Relaxed point defects in Mg2SbBr4 (R-3m)

Each is one defect in a periodic cell, named by the atoms that it adds and removes. Nearby atoms may have rearranged, and its site needn't be the most stable one. Unless it was free, the lattice is the bulk crystal's, which may come from another functional.

One interstitial Br atom (Br65Mg32Sb16, charge -1), relaxed in r2SCAN+rVV10:
113
Lattice="1.943 -10.0963 0 9.7151 3.3654 0 -1.943 -5.609 30.3381" pbc="T T T"
Br 1.89 -5.619 1.239
Br 9.762 -5.638 1.239
Br 5.811 1.171 1.239
Br 3.872 -8.978 1.286
Br 9.711 1.135 1.286
Br 5.81 -5.509 1.46
Br 3.911 -2.259 1.481
Br 7.676 -2.279 1.459
Mg 3.866 -6.736 2.746
Mg 7.776 -6.75 2.734
Mg 9.733 -3.361 2.734
Mg 7.767 0.019 2.746
Mg 1.932 -10.091 2.805
Mg 1.882 -3.353 2.777
Mg 3.844 0.045 2.778
Mg 5.813 -3.357 3.593
Br 1.96 -7.873 4.245
Br 9.741 -7.859 4.245
Br 8.053 -4.651 4.245
Br 5.8 -7.809 4.272
Br 3.573 -4.638 4.262
Br 1.908 -1.102 4.299
Br 9.661 -1.119 4.272
Br 5.803 -0.777 4.263
Br 5.822 -3.364 6.246
Br 3.847 -8.962 8.233
Br 7.792 -9.014 8.203
Br 5.849 -5.961 8.208
Br 1.987 -5.604 8.202
Br 9.741 -5.623 8.174
Br -0.031 -2.215 8.232
Br 3.582 -2.066 8.222
Br 8.084 -2.084 8.21
Mg 5.831 -3.368 8.86
Mg 1.943 -10.096 9.671
Mg 5.815 -10.075 9.742
Mg 7.805 -6.771 9.699
Mg 3.884 -6.741 9.729
Mg 1.918 -3.361 9.74
Mg 9.766 -3.373 9.697
Mg 7.78 0.008 9.731
Br 7.744 -4.47 11.002
Br 3.981 -4.44 11.012
Br 5.837 -1.224 11.017
Br 3.824 -11.182 11.246
Br 1.94 -7.856 11.189
Br 5.838 -7.905 11.244
Br 9.717 -7.845 11.191
Br 0.051 -4.468 11.242
Sb 5.828 -5.616 14.432
Sb 7.783 -2.224 14.439
Sb 1.937 -12.325 14.516
Sb 3.875 -8.971 14.514
Sb 7.777 -8.99 14.48
Sb 1.966 -5.598 14.472
Sb 9.729 -5.612 14.474
Sb 3.884 -2.231 14.459
Sb 5.843 -3.367 16.141
Sb 1.924 -10.081 16.214
Sb 5.836 -10.107 16.187
Sb 0.003 -6.723 16.158
Sb 3.909 -6.707 16.191
Sb 7.771 -6.728 16.156
Sb 1.965 -3.359 16.182
Sb 7.765 -0.023 16.199
Br 1.946 -7.85 19.549
Br 5.831 -7.857 19.548
Br 9.714 -7.857 19.548
Br 0.004 -4.488 19.55
Br 7.775 -4.489 19.545
Br 3.887 -11.219 19.551
Br 7.774 -11.224 19.552
Br 3.891 -4.486 19.552
Mg 1.945 -12.342 21.017
Mg 0.002 -8.976 21.013
Mg 3.888 -8.975 21.016
Mg 7.774 -8.978 21.016
Mg 1.947 -5.609 21.017
Mg 5.833 -5.611 21.014
Mg 3.889 -2.246 21.02
Mg 7.776 -2.247 21.015
Br 1.943 -10.096 22.488
Br 5.831 -10.097 22.49
Br 9.718 -10.099 22.489
Br 0.003 -6.734 22.489
Br 3.889 -6.732 22.489
Br 7.774 -6.732 22.488
Br 1.946 -3.366 22.491
Br 5.834 -3.369 22.491
Br -0.004 -11.211 25.589
Br 3.882 -11.208 25.59
Br 7.764 -11.213 25.581
Br 1.941 -7.851 25.593
Br 5.819 -7.853 25.589
Br 0.004 -4.489 25.584
Br 3.878 -4.487 25.589
Br 7.776 -4.489 25.584
Mg 1.941 -12.334 27.072
Mg 5.826 -12.333 27.075
Mg -0.002 -8.974 27.083
Mg 3.879 -8.97 27.091
Mg 7.765 -8.974 27.075
Mg 1.942 -5.607 27.083
Mg 5.824 -5.609 27.072
Mg 7.773 -2.243 27.064
Br 0.001 -13.463 28.516
Br 3.882 -13.449 28.529
Br 1.938 -10.096 28.54
Br 5.825 -10.094 28.535
Br -0.001 -6.73 28.533
Br 3.883 -6.726 28.54
Br 7.758 -6.733 28.529
Br 5.832 -3.365 28.517

Mg in place of one Sb atom (Br64Mg33Sb15, charge +1), loosely relaxed in r2SCAN+rVV10:
112
Lattice="1.943 -10.0963 0 9.7151 3.3654 0 -1.943 -5.609 30.3381" pbc="T T T"
Br 3.894 -8.984 1.629
Br 1.951 -5.618 1.629
Br 5.837 -5.618 1.628
Br 9.723 -5.618 1.629
Br 3.894 -2.252 1.628
Br 7.78 -2.252 1.628
Br 5.837 1.112 1.629
Br 9.722 1.113 1.629
Mg 1.953 -10.106 3.1
Mg 3.897 -6.741 3.099
Mg 7.782 -6.741 3.099
Mg 1.952 -3.375 3.099
Mg 5.839 -3.375 3.098
Mg 9.725 -3.375 3.099
Mg 3.895 -0.011 3.1
Mg 7.781 -0.01 3.1
Br 1.956 -7.862 4.577
Br 5.843 -7.864 4.577
Br 9.727 -7.864 4.578
Br 3.899 -4.498 4.576
Br 7.785 -4.497 4.577
Br 1.955 -1.134 4.577
Br 5.84 -1.133 4.578
Br 9.727 -1.132 4.577
Br 3.965 -9.017 7.775
Br 7.849 -9.017 7.815
Br 2.012 -5.609 7.79
Br 5.909 -5.64 7.793
Br 9.794 -5.638 7.808
Br 0.071 -2.271 7.819
Br 3.94 -2.274 7.815
Br 7.848 -2.27 7.808
Mg 3.968 -6.754 9.22
Mg 2.028 -10.121 9.259
Mg 5.888 -10.133 9.266
Mg 7.855 -6.773 9.261
Mg 2.007 -3.387 9.292
Mg 5.901 -3.399 9.257
Mg 9.798 -3.381 9.255
Mg 7.851 -0.035 9.283
Br 5.902 -7.895 10.747
Br 2.06 -7.844 10.719
Br 9.794 -7.879 10.771
Br 0.078 -4.519 10.782
Br 3.974 -4.519 10.755
Br 7.857 -4.533 10.756
Br 5.894 -1.178 10.757
Br 2.004 -1.135 10.789
Sb 0.573 -8.818 13.903
Sb 7.776 -9.148 14.068
Sb 7.836 -2.424 14.141
Sb 5.883 -5.894 14.178
Sb 3.736 -2.252 14.323
Sb 2.063 -5.416 14.473
Sb 1.743 -12.236 14.748
Sb 8.312 -6.76 15.523
Sb 3.027 -9.175 15.6
Sb 5.853 -3.596 15.832
Sb 5.866 -10.043 15.947
Sb 0.125 -6.91 15.939
Sb 7.508 -0.385 16.02
Sb 4.077 -6.566 16.222
Sb 1.97 -3.279 16.276
Mg 1.119 -10.65 17.042
Br 9.751 -7.768 19.426
Br 3.816 -11.151 19.543
Br 1.894 -7.765 19.547
Br 5.785 -7.817 19.542
Br 7.721 -4.439 19.523
Br 7.682 -11.177 19.563
Br -0.061 -4.423 19.55
Br 3.832 -4.419 19.592
Mg 5.776 -5.553 21.034
Mg 7.702 -2.194 21.026
Mg 1.945 -12.304 21.086
Mg 7.591 -8.996 21.086
Mg 3.814 -8.912 21.055
Mg -0.053 -8.825 21.062
Mg 1.893 -5.535 21.069
Mg 3.844 -2.215 21.087
Br 9.639 -9.992 22.441
Br 7.761 -6.712 22.432
Br 1.843 -10.039 22.486
Br 3.842 -6.687 22.507
Br -0.066 -6.638 22.524
Br 1.895 -3.314 22.546
Br 5.804 -3.324 22.522
Br 5.71 -10.072 22.555
Br -0.013 -11.195 25.731
Br 3.871 -11.194 25.737
Br 7.759 -11.195 25.728
Br 1.931 -7.828 25.729
Br 5.819 -7.83 25.73
Br -0.014 -4.461 25.733
Br 3.874 -4.463 25.731
Br 7.762 -4.468 25.73
Mg 1.931 -12.317 27.231
Mg 5.82 -12.319 27.227
Mg -0.007 -8.953 27.225
Mg 3.875 -8.951 27.226
Mg 7.765 -8.953 27.225
Mg 1.935 -5.588 27.226
Mg 5.82 -5.587 27.224
Mg 7.762 -2.221 27.224
Br -0.009 -13.441 28.686
Br 3.878 -13.442 28.683
Br 1.934 -10.074 28.687
Br 5.821 -10.074 28.68
Br -0.009 -6.71 28.68
Br 3.88 -6.71 28.683
Br 7.764 -6.71 28.681
Br 5.824 -3.345 28.681

Mg in place of one Br atom (Br63Mg33Sb16, charge +1), relaxed in r2SCAN+rVV10:
112
Lattice="1.943 -10.0963 0 9.7151 3.3654 0 -1.943 -5.609 30.3381" pbc="T T T"
Br 9.692 -5.592 1.641
Br 5.798 1.124 1.641
Br 9.71 1.119 1.631
Br 3.879 -8.991 1.652
Br 1.964 -5.592 1.661
Br 5.803 -5.6 1.673
Br 3.877 -2.28 1.661
Br 7.777 -2.239 1.652
Mg 1.915 -10.102 3.081
Mg 3.875 -6.744 3.082
Mg 7.773 -6.737 3.103
Mg 1.923 -3.36 3.077
Mg 5.829 -3.359 3.083
Mg 9.715 -3.363 3.098
Mg 3.879 -0.011 3.099
Mg 7.758 0.018 3.081
Br 1.945 -7.851 4.598
Br 9.71 -7.856 4.595
Br 5.806 -7.842 4.591
Br 7.747 -4.481 4.591
Br 1.933 -1.136 4.585
Br 5.823 -1.133 4.598
Br 9.718 -1.115 4.585
Mg 3.891 -4.497 5.675
Br 1.996 -5.574 7.722
Br 5.762 -5.57 7.728
Br 3.883 -2.305 7.723
Br 3.893 -8.965 7.798
Br 7.769 -8.964 7.799
Br 9.704 -5.611 7.8
Br 7.767 -2.255 7.799
Br 0.005 -2.246 7.8
Mg 1.95 -10.099 9.279
Mg 5.831 -10.025 9.297
Mg 7.84 -6.771 9.314
Mg 3.877 -6.745 9.311
Mg 9.652 -3.405 9.299
Mg 1.913 -3.347 9.313
Mg 5.835 -3.35 9.311
Mg 7.778 -0.004 9.28
Br 1.923 -7.832 10.715
Br 5.841 -7.801 10.735
Br 0.007 -4.525 10.719
Br 3.873 -4.48 10.713
Br 7.732 -4.525 10.736
Br 1.979 -1.108 10.72
Br 5.802 -1.114 10.715
Br 9.749 -7.872 10.758
Sb 1.948 -12.342 14.314
Sb 3.886 -8.97 14.312
Sb 7.771 -8.975 14.313
Sb 1.945 -5.609 14.319
Sb 5.823 -5.607 14.326
Sb 9.715 -5.61 14.312
Sb 3.886 -2.247 14.319
Sb 7.769 -2.246 14.314
Sb 1.944 -10.098 16.009
Sb 5.83 -10.092 16.014
Sb -0.001 -6.731 16.015
Sb 3.885 -6.734 16.022
Sb 7.774 -6.733 16.015
Sb 1.942 -3.364 16.022
Sb 5.832 -3.362 16.021
Sb 7.775 0.002 16.007
Br 3.887 -11.217 19.54
Br 7.773 -11.217 19.54
Br 1.943 -7.853 19.54
Br 5.83 -7.852 19.54
Br 9.716 -7.852 19.54
Br 0 -4.487 19.54
Br 3.887 -4.487 19.54
Br 7.773 -4.487 19.54
Mg 1.944 -12.34 21.019
Mg 0 -8.975 21.019
Mg 3.887 -8.974 21.019
Mg 7.773 -8.974 21.019
Mg 1.943 -5.609 21.019
Mg 5.83 -5.609 21.019
Mg 3.887 -2.243 21.019
Mg 7.773 -2.243 21.019
Br 1.944 -10.096 22.487
Br 5.83 -10.096 22.488
Br 9.716 -10.096 22.488
Br 0 -6.731 22.488
Br 3.887 -6.731 22.487
Br 7.773 -6.731 22.488
Br 1.944 -3.365 22.487
Br 5.83 -3.365 22.488
Br 0 -11.218 25.763
Br 3.886 -11.218 25.763
Br 7.773 -11.218 25.765
Br 1.944 -7.852 25.763
Br 5.83 -7.851 25.765
Br 0 -4.487 25.765
Br 3.886 -4.487 25.765
Br 7.772 -4.487 25.765
Mg 1.943 -12.339 27.225
Mg 5.829 -12.339 27.226
Mg 0.001 -8.974 27.224
Mg 3.886 -8.974 27.225
Mg 7.772 -8.974 27.226
Mg 1.944 -5.608 27.226
Mg 5.829 -5.609 27.228
Mg 7.772 -2.243 27.228
Br 0.001 -13.46 28.723
Br 3.886 -13.459 28.722
Br 1.944 -10.096 28.719
Br 5.828 -10.096 28.722
Br 0.003 -6.732 28.721
Br 3.886 -6.731 28.723
Br 7.775 -6.732 28.722
Br 5.829 -3.365 28.722

Mg in place of one Br atom (Br63Mg33Sb16, charge -1), relaxed in r2SCAN+rVV10:
112
Lattice="1.943 -10.0963 0 9.7151 3.3654 0 -1.943 -5.609 30.3381" pbc="T T T"
Br 6.004 -5.725 1.447
Br 9.768 -5.597 1.63
Br 5.834 1.043 1.623
Br 3.907 -8.917 1.665
Br 1.941 -5.541 1.729
Br 3.812 -2.308 1.722
Br 7.726 -2.311 1.656
Br 9.698 1.118 1.725
Mg 1.944 -10.018 3.133
Mg 7.817 -6.775 3.072
Mg 4.056 -6.559 3.13
Mg 5.748 -3.618 3.114
Mg 9.718 -3.34 3.13
Mg 7.696 -0.064 3.123
Mg 3.856 -0.04 3.126
Mg 1.841 -3.319 3.343
Br 5.937 -7.912 4.58
Br 9.709 -7.868 4.583
Br 1.963 -7.745 4.611
Br 7.843 -4.573 4.574
Br 5.732 -1.24 4.6
Br 9.474 -1.167 4.664
Br 1.854 -0.915 4.663
Mg 3.658 -4.4 5.345
Br 7.774 -8.97 7.803
Br 3.89 -8.949 7.819
Br 1.965 -5.589 7.778
Br 5.775 -5.572 7.754
Br 9.713 -5.603 7.8
Br 7.757 -2.251 7.819
Br 0.005 -2.239 7.808
Br 3.885 -2.249 7.794
Mg 1.945 -10.091 9.281
Mg 5.836 -10.049 9.3
Mg 3.882 -6.73 9.306
Mg 7.801 -6.743 9.272
Mg 9.678 -3.387 9.295
Mg 1.924 -3.343 9.299
Mg 5.83 -3.349 9.309
Mg 7.776 0.005 9.284
Br 9.727 -7.852 10.747
Br 1.929 -7.837 10.737
Br 5.844 -7.809 10.74
Br 0.005 -4.502 10.732
Br 3.875 -4.474 10.733
Br 7.747 -4.513 10.739
Br 1.958 -1.105 10.737
Br 5.82 -1.107 10.745
Sb 1.942 -12.342 14.286
Sb 3.884 -8.973 14.284
Sb 7.768 -8.972 14.291
Sb 1.943 -5.61 14.291
Sb 5.828 -5.608 14.297
Sb 9.71 -5.608 14.29
Sb 3.886 -2.247 14.29
Sb 7.77 -2.245 14.288
Sb 1.94 -10.094 16.006
Sb 5.825 -10.092 16.009
Sb -0.002 -6.729 16.01
Sb 3.884 -6.735 16.013
Sb 7.772 -6.729 16.016
Sb 1.94 -3.361 16.013
Sb 5.83 -3.359 16.015
Sb 7.77 0.005 16.008
Br 3.886 -11.218 19.564
Br 7.772 -11.217 19.565
Br 1.943 -7.853 19.564
Br 5.829 -7.852 19.565
Br 9.716 -7.852 19.565
Br 0 -4.487 19.564
Br 3.886 -4.487 19.563
Br 7.772 -4.487 19.565
Mg 1.944 -12.34 21.023
Mg 0 -8.975 21.023
Mg 3.886 -8.975 21.023
Mg 7.773 -8.974 21.023
Mg 1.943 -5.609 21.022
Mg 5.829 -5.609 21.022
Mg 3.887 -2.244 21.022
Mg 7.772 -2.243 21.023
Br 1.944 -10.097 22.509
Br 5.83 -10.097 22.509
Br 9.716 -10.096 22.509
Br 0.001 -6.731 22.509
Br 3.886 -6.731 22.508
Br 7.773 -6.731 22.509
Br 1.944 -3.366 22.508
Br 5.83 -3.366 22.509
Br 0.004 -11.214 25.765
Br 3.889 -11.219 25.761
Br 7.781 -11.22 25.763
Br 1.942 -7.858 25.765
Br 5.833 -7.85 25.761
Br -0.001 -4.49 25.762
Br 3.894 -4.492 25.762
Br 7.776 -4.489 25.772
Mg 1.947 -12.341 27.242
Mg 5.836 -12.343 27.237
Mg 3.89 -8.976 27.24
Mg 7.78 -8.97 27.239
Mg 1.945 -5.616 27.237
Mg 5.833 -5.613 27.249
Mg 0.002 -8.974 27.256
Mg 7.778 -2.243 27.25
Br 0.007 -13.457 28.715
Br 3.893 -13.477 28.694
Br 1.95 -10.099 28.715
Br 5.845 -10.094 28.694
Br 0.004 -6.73 28.723
Br 3.886 -6.739 28.712
Br 7.774 -6.732 28.722
Br 5.832 -3.366 28.718

Sb in place of one Mg atom (Br64Mg31Sb17, charge +1), relaxed in r2SCAN+rVV10:
112
Lattice="1.943 -10.0963 0 9.7151 3.3654 0 -1.943 -5.609 30.3381" pbc="T T T"
Br 4.009 -8.917 1.577
Br 1.939 -5.64 1.624
Br 5.809 -5.588 1.608
Br 9.575 -5.532 1.579
Br 3.886 -2.247 1.627
Br 7.742 -2.241 1.608
Br 9.723 0.982 1.577
Br 5.85 1.135 1.624
Sb 1.939 -10.097 3.104
Mg 3.915 -6.673 3.106
Mg 7.677 -6.719 3.11
Mg 1.996 -3.438 3.103
Mg 5.825 -3.366 3.105
Mg 9.655 -3.294 3.109
Mg 7.733 -0.059 3.106
Mg 3.973 -0.014 3.103
Br 5.797 -7.867 4.591
Br 9.584 -7.911 4.637
Br 1.926 -7.714 4.638
Br 3.909 -4.491 4.609
Br 7.763 -4.485 4.588
Br 2.074 -1.2 4.636
Br 5.841 -1.144 4.609
Br 9.709 -1.092 4.591
Br 3.882 -8.976 7.84
Br 7.769 -8.977 7.843
Br 1.941 -5.608 7.843
Br 5.828 -5.611 7.842
Br 9.714 -5.611 7.839
Br -0.002 -2.242 7.84
Br 3.885 -2.245 7.846
Br 7.771 -2.245 7.842
Mg 1.94 -10.097 9.335
Mg 5.826 -10.098 9.336
Mg 3.886 -6.731 9.333
Mg 7.769 -6.732 9.333
Mg 1.941 -3.365 9.335
Mg 5.831 -3.368 9.333
Mg 9.712 -3.365 9.333
Mg 7.77 -0.003 9.333
Br 1.941 -7.853 10.795
Br 5.827 -7.855 10.797
Br 9.712 -7.855 10.795
Br -0.001 -4.487 10.797
Br 3.885 -4.488 10.797
Br 7.773 -4.49 10.797
Br 1.94 -1.122 10.798
Br 5.827 -1.124 10.797
Sb 1.938 -12.333 14.32
Sb 3.881 -8.968 14.319
Sb 7.768 -8.968 14.318
Sb 1.939 -5.602 14.319
Sb 5.824 -5.603 14.319
Sb 9.711 -5.602 14.318
Sb 3.882 -2.237 14.318
Sb 7.767 -2.237 14.319
Sb 1.948 -10.096 16.04
Sb 5.834 -10.095 16.04
Sb 0.005 -6.729 16.04
Sb 3.891 -6.73 16.039
Sb 7.777 -6.729 16.04
Sb 1.948 -3.364 16.041
Sb 5.835 -3.365 16.039
Sb 7.777 0.001 16.04
Br 3.887 -11.219 19.533
Br 7.773 -11.219 19.533
Br 1.944 -7.853 19.533
Br 5.83 -7.853 19.533
Br 9.716 -7.853 19.533
Br 0.001 -4.488 19.533
Br 3.887 -4.488 19.533
Br 7.773 -4.488 19.533
Mg 1.944 -12.341 21.013
Mg 0.001 -8.975 21.013
Mg 3.887 -8.975 21.013
Mg 7.773 -8.975 21.013
Mg 1.944 -5.61 21.013
Mg 5.83 -5.61 21.013
Mg 3.887 -2.245 21.013
Mg 7.773 -2.245 21.013
Br 1.944 -10.097 22.488
Br 5.83 -10.097 22.488
Br 9.716 -10.097 22.488
Br 0.001 -6.732 22.488
Br 3.887 -6.732 22.488
Br 7.773 -6.732 22.488
Br 1.944 -3.367 22.488
Br 5.83 -3.367 22.488
Br -0.001 -11.22 25.754
Br 3.886 -11.218 25.753
Br 7.773 -11.22 25.753
Br 1.941 -7.852 25.753
Br 5.829 -7.854 25.753
Br 0.001 -4.487 25.756
Br 3.887 -4.487 25.754
Br 7.772 -4.489 25.756
Mg 1.943 -12.339 27.213
Mg 5.83 -12.34 27.211
Mg 0.001 -8.976 27.213
Mg 3.883 -8.973 27.212
Mg 7.772 -8.977 27.21
Mg 1.945 -5.61 27.213
Mg 5.827 -5.611 27.213
Mg 7.773 -2.245 27.212
Br 0.001 -13.465 28.711
Br 3.888 -13.462 28.708
Br 1.943 -10.097 28.708
Br 5.829 -10.097 28.705
Br -0.001 -6.731 28.711
Br 3.886 -6.731 28.708
Br 7.773 -6.734 28.708
Br 5.832 -3.365 28.711

Sb in place of one Mg atom (Br64Mg31Sb17, charge -1), relaxed in r2SCAN+rVV10:
112
Lattice="1.943 -10.0963 0 9.7151 3.3654 0 -1.943 -5.609 30.3381" pbc="T T T"
Br 3.867 -8.986 1.626
Br 1.945 -5.601 1.571
Br 5.819 -5.606 1.567
Br 9.73 -5.62 1.613
Br 3.886 -2.246 1.581
Br 7.762 -2.24 1.567
Br 5.823 1.112 1.57
Br 9.713 1.141 1.626
Mg 3.886 -6.722 3.076
Mg 7.765 -6.728 3.057
Mg 1.945 -3.376 3.084
Mg 5.819 -3.362 3.07
Mg 9.707 -3.363 3.058
Mg 3.895 0 3.083
Mg 7.764 -0.007 3.077
Mg 1.943 -10.099 3.21
Br 9.66 -7.878 4.535
Br 1.936 -7.796 4.535
Br 5.849 -7.833 4.512
Br 3.889 -4.49 4.545
Br 7.745 -4.473 4.504
Br 1.993 -1.153 4.548
Br 9.706 -1.151 4.514
Br 5.832 -1.126 4.545
Sb 1.923 -10.081 7.715
Br 4.355 -8.754 7.727
Br 9.223 -5.324 7.743
Br 0.044 -2.758 7.727
Br 3.913 -2.259 7.916
Br 7.838 -8.973 7.954
Br 1.974 -5.665 7.954
Br 5.771 -5.572 8.025
Br 7.712 -2.21 8.026
Mg 5.833 -10.135 9.474
Mg 3.844 -6.761 9.51
Mg 7.779 -6.747 9.504
Mg 5.822 -3.361 9.466
Mg 9.733 -3.361 9.505
Mg 1.979 -3.348 9.476
Mg 7.777 0.054 9.512
Br 2.024 -1.167 10.833
Br 5.82 -7.864 10.929
Br 9.645 -7.87 10.874
Br 1.925 -7.779 10.874
Br 0.005 -4.471 10.931
Br 3.899 -4.479 10.929
Br 5.83 -1.136 10.929
Br 7.748 -4.472 10.959
Sb 1.947 -12.35 14.261
Sb 3.897 -8.973 14.261
Sb 7.769 -8.974 14.303
Sb 1.94 -5.61 14.306
Sb 5.827 -5.59 14.34
Sb 9.71 -5.609 14.272
Sb 7.757 -2.251 14.342
Sb 3.894 -2.248 14.319
Sb 1.953 -10.1 15.965
Sb 5.819 -10.083 16.011
Sb 0.009 -6.752 16.016
Sb 3.878 -6.756 16.01
Sb 7.793 -6.729 16.014
Sb 1.929 -3.361 16.01
Sb 7.788 0.023 16.009
Sb 5.82 -3.359 16.065
Br 3.887 -11.217 19.552
Br 7.774 -11.215 19.554
Br 1.945 -7.855 19.555
Br 5.832 -7.852 19.554
Br 9.719 -7.851 19.555
Br 0.001 -4.488 19.554
Br 3.885 -4.49 19.554
Br 7.775 -4.488 19.558
Mg 1.946 -12.34 21.009
Mg 0.003 -8.975 21.012
Mg 3.888 -8.975 21.009
Mg 7.775 -8.973 21.01
Mg 1.944 -5.611 21.01
Mg 5.831 -5.609 21.01
Mg 3.887 -2.243 21.007
Mg 7.774 -2.243 21.01
Br 1.946 -10.097 22.494
Br 5.832 -10.096 22.493
Br 9.718 -10.096 22.494
Br 0.002 -6.731 22.495
Br 3.888 -6.731 22.494
Br 7.774 -6.731 22.495
Br 1.945 -3.366 22.493
Br 5.83 -3.365 22.493
Br 0 -11.218 25.744
Br 3.889 -11.218 25.743
Br 7.774 -11.217 25.745
Br 1.943 -7.851 25.742
Br 5.832 -7.853 25.743
Br 0 -4.487 25.743
Br 3.887 -4.486 25.743
Br 7.772 -4.485 25.743
Mg 1.944 -12.34 27.221
Mg 5.83 -12.341 27.223
Mg 0.001 -8.973 27.22
Mg 3.888 -8.975 27.219
Mg 7.775 -8.974 27.223
Mg 1.943 -5.609 27.22
Mg 5.83 -5.608 27.221
Mg 7.773 -2.243 27.224
Br 0.002 -13.462 28.689
Br 3.885 -13.463 28.687
Br 1.946 -10.096 28.682
Br 5.833 -10.097 28.687
Br 0.001 -6.731 28.689
Br 3.888 -6.732 28.683
Br 7.774 -6.728 28.687
Br 5.831 -3.366 28.689

Sb in place of one Br atom (Br63Mg32Sb17, charge -2), loosely relaxed in r2SCAN+rVV10:
112
Lattice="1.943 -10.0963 0 9.7151 3.3654 0 -1.943 -5.609 30.3381" pbc="T T T"
Br 9.706 1.126 1.644
Br 3.886 -8.97 1.652
Br 1.887 -5.638 1.696
Br 5.888 -5.644 1.709
Br 9.715 -5.617 1.673
Br 3.882 -2.182 1.697
Br 7.767 -2.247 1.652
Br 5.836 1.123 1.673
Mg 1.947 -10.093 3.097
Mg 3.883 -6.728 3.071
Mg 7.783 -6.739 3.137
Mg 1.942 -3.367 3.066
Mg 5.824 -3.366 3.071
Mg 9.703 -3.371 3.124
Mg 3.884 0.011 3.125
Mg 7.77 -0.007 3.097
Br 1.953 -7.861 4.616
Br 5.817 -7.862 4.627
Br 9.723 -7.858 4.618
Br 3.884 -4.488 4.586
Br 7.774 -4.474 4.627
Br 1.924 -1.129 4.609
Br 5.841 -1.127 4.616
Br 9.71 -1.104 4.61
Br 3.885 -8.976 7.845
Br 7.772 -8.975 7.844
Br 1.943 -5.609 7.841
Br 5.828 -5.609 7.841
Br 9.715 -5.609 7.844
Br -0.001 -2.243 7.846
Br 3.886 -2.244 7.841
Br 7.773 -2.243 7.845
Mg 1.943 -10.097 9.31
Mg 5.829 -10.097 9.308
Mg 3.886 -6.731 9.306
Mg 7.772 -6.731 9.308
Mg 1.943 -3.366 9.307
Mg 5.829 -3.365 9.306
Mg 9.716 -3.365 9.308
Mg 7.772 0 9.31
Br 1.943 -7.852 10.779
Br 5.829 -7.853 10.778
Br 9.715 -7.853 10.78
Br 0.001 -4.488 10.779
Br 3.886 -4.488 10.777
Br 7.772 -4.488 10.778
Br 1.944 -1.123 10.779
Br 5.828 -1.123 10.779
Sb 1.942 -12.34 14.32
Sb 3.886 -8.975 14.319
Sb 7.772 -8.976 14.32
Sb 1.943 -5.61 14.319
Sb 5.83 -5.61 14.319
Sb 9.715 -5.61 14.319
Sb 3.886 -2.244 14.318
Sb 7.773 -2.243 14.319
Sb 1.944 -10.094 16.028
Sb 5.829 -10.095 16.026
Sb 0.001 -6.729 16.027
Sb 3.888 -6.728 16.027
Sb 7.773 -6.729 16.026
Sb 1.944 -3.363 16.027
Sb 5.831 -3.364 16.026
Sb 7.773 0.002 16.028
Br 7.769 -11.216 19.549
Br 5.828 -7.854 19.548
Br 0.002 -4.482 19.548
Br 3.884 -4.483 19.549
Br 7.775 -4.487 19.546
Br 3.885 -11.216 19.557
Br 1.942 -7.852 19.556
Br 9.716 -7.849 19.556
Mg 7.772 -8.972 21.048
Mg 1.942 -5.607 21.048
Mg 5.829 -5.608 21.037
Mg 7.772 -2.242 21.037
Mg 1.943 -12.338 21.053
Mg -0.001 -8.972 21.055
Mg 3.886 -8.973 21.053
Mg 3.886 -2.242 21.051
Br 1.942 -10.094 22.496
Br 5.833 -10.093 22.488
Br 9.715 -10.101 22.482
Br -0.008 -6.723 22.486
Br 3.892 -6.726 22.481
Br 7.763 -6.726 22.486
Br 1.944 -3.368 22.488
Br 5.834 -3.366 22.483
Br -0.105 -11.266 25.632
Br 1.938 -7.729 25.634
Br 7.785 -11.251 25.68
Br 3.938 -11.243 25.671
Br 3.928 -4.473 25.679
Br 5.773 -7.885 25.753
Br 7.824 -4.511 25.756
Br 0.005 -4.416 25.752
Mg 5.819 -12.329 27.181
Mg 7.771 -8.984 27.196
Mg 1.957 -5.594 27.197
Mg 5.847 -5.62 27.195
Mg 7.795 -2.245 27.195
Mg 1.896 -12.21 27.32
Mg 0.172 -9.067 27.28
Mg 3.75 -8.991 27.318
Br -0.088 -13.549 28.684
Br 3.982 -13.516 28.677
Br 5.923 -10.141 28.675
Br 7.705 -6.762 28.682
Br -0.001 -6.647 28.68
Br 3.924 -6.612 28.684
Br 5.85 -3.373 28.658
Sb 1.986 -10.114 29.071
